Relaxed crystal structures

K2Pt3SnSe6 (P-3m1), relaxed in r2SCAN+rVV10:
{"group": "P-3m1", "cell": {"a": 7.526, "c": 6.438}, "sites": [["K", "2d", "1/3", "2/3", 0.3817], ["Pt", "3e", 0.5, 0, 0], ["Sn", "1a", 0, 0, 0], ["Se", "6i", 0.1798, 0.8202, 0.7967]]}

KPt2Se3 (P-3m1), relaxed in r2SCAN+rVV10:
{"group": "P-3m1", "cell": {"a": 7.391, "c": 6.383}, "sites": [["K", "2d", "1/3", "2/3", 0.3903], ["Pt", "3e", 0.5, 0, 0], ["Pt", "1a", 0, 0, 0], ["Se", "6i", 0.1698, 0.8302, 0.8035]]}

K2Pt3SnSe6 (R-3m), relaxed in r2SCAN+rVV10:
{"group": "R-3m", "cell": {"a": 7.462, "c": 19.147}, "sites": [["K", "6c", 0, 0, 0.2019], ["Sn", "3a", 0, 0, 0], ["Pt", "9e", 0.5, 0, 0], ["Se", "18h", 0.1532, 0.8468, 0.5967]]}
